Relaxed crystal structures

RbLaSi(CN2)4 (I-4), relaxed in r2SCAN:
{"group": "I-4", "cell": {"a": 8.518, "c": 6.864}, "sites": [["Rb", "2a", 0, 0, 0], ["La", "2c", 0, 0.5, 0.25], ["Si", "2d", 0, 0.5, 0.75], ["C", "8g", 0.1896, 0.2759, 0.6321], ["N", "8g", 0.0957, 0.6221, 0.9088], ["N", "8g", 0.1566, 0.7445, 0.3338]]}

LaOs2Be2C (P4/mmm), relaxed in r2SCAN:
{"group": "P4/mmm", "cell": {"a": 4.038, "c": 5.407}, "sites": [["La", "1a", 0, 0, 0], ["Os", "2e", 0, 0.5, 0.5], ["Be", "2h", 0.5, 0.5, 0.2577], ["C", "1b", 0, 0, 0.5]]}

LaOs2Al2C (P4/mmm), relaxed in r2SCAN:
{"group": "P4/mmm", "cell": {"a": 4.145, "c": 5.736}, "sites": [["La", "1a", 0, 0, 0], ["Os", "2e", 0, 0.5, 0.5], ["Al", "2h", 0.5, 0.5, 0.2339], ["C", "1b", 0, 0, 0.5]]}

CaLaW4Si4C2 (P4/mmm), relaxed in r2SCAN:
{"group": "P4/mmm", "cell": {"a": 5.955, "c": 5.46}, "sites": [["La", "1a", 0, 0, 0], ["Ca", "1c", 0.5, 0.5, 0], ["W", "4k", 0.2512, 0.2512, 0.5], ["Si", "4i", 0, 0.5, 0.2221], ["C", "1b", 0, 0, 0.5], ["C", "1d", 0.5, 0.5, 0.5]]}

CaLaRe4Si4C2 (P4/mmm), relaxed in r2SCAN:
{"group": "P4/mmm", "cell": {"a": 5.881, "c": 5.347}, "sites": [["La", "1a", 0, 0, 0], ["Ca", "1c", 0.5, 0.5, 0], ["Re", "4k", 0.2514, 0.2514, 0.5], ["Si", "4i", 0, 0.5, 0.2249], ["C", "1b", 0, 0, 0.5], ["C", "1d", 0.5, 0.5, 0.5]]}

CaLaW4Si4C2 (P4/mmm), no spin, relaxed in r2SCAN:
{"group": "P4/mmm", "cell": {"a": 4.206, "c": 10.943}, "sites": [["La", "1a", 0, 0, 0], ["Ca", "1b", 0, 0, 0.5], ["W", "4i", 0, 0.5, 0.2527], ["Si", "2h", 0.5, 0.5, 0.1125], ["Si", "2h", 0.5, 0.5, 0.3906], ["C", "2g", 0, 0, 0.2469]]}

CaLaW4Si4C2 (Cmmm), no spin, relaxed in r2SCAN:
{"group": "Cmmm", "cell": {"a": 8.417, "b": 10.917, "c": 4.211}, "sites": [["La", "2a", 0, 0, 0], ["Ca", "2b", 0.5, 0, 0], ["W", "4e", 0.25, 0.25, 0], ["W", "4j", 0, 0.2528, 0.5], ["Si", "8q", 0.2495, 0.111, 0.5], ["C", "4i", 0, 0.2549, 0]]}

La(CO3)F (P-62m), relaxed in r2SCAN:
{"group": "P-62m", "cell": {"a": 7.255, "c": 4.922}, "sites": [["La", "3f", 0.3271, 0, 0], ["C", "3g", 0.6015, 0, 0.5], ["O", "3g", 0.4231, 0, 0.5], ["O", "6i", 0.6853, 0, 0.2715], ["F", "1a", 0, 0, 0], ["F", "2c", "1/3", "2/3", 0]]}

La2Re4AlSi3C2 (P4mm), relaxed in r2SCAN:
{"group": "P4mm", "cell": {"a": 5.918, "c": 5.465}, "sites": [["La", "2c", 0.5, 0, 0], ["C", "2c", 0.5, 0, 0.5041], ["Re", "4d", 0.2537, 0.2537, 0.5052], ["Al", "1a", 0, 0, 0.2262], ["Si", "1a", 0, 0, 0.7635], ["Si", "1b", 0.5, 0.5, 0.2284], ["Si", "1b", 0.5, 0.5, 0.774]]}
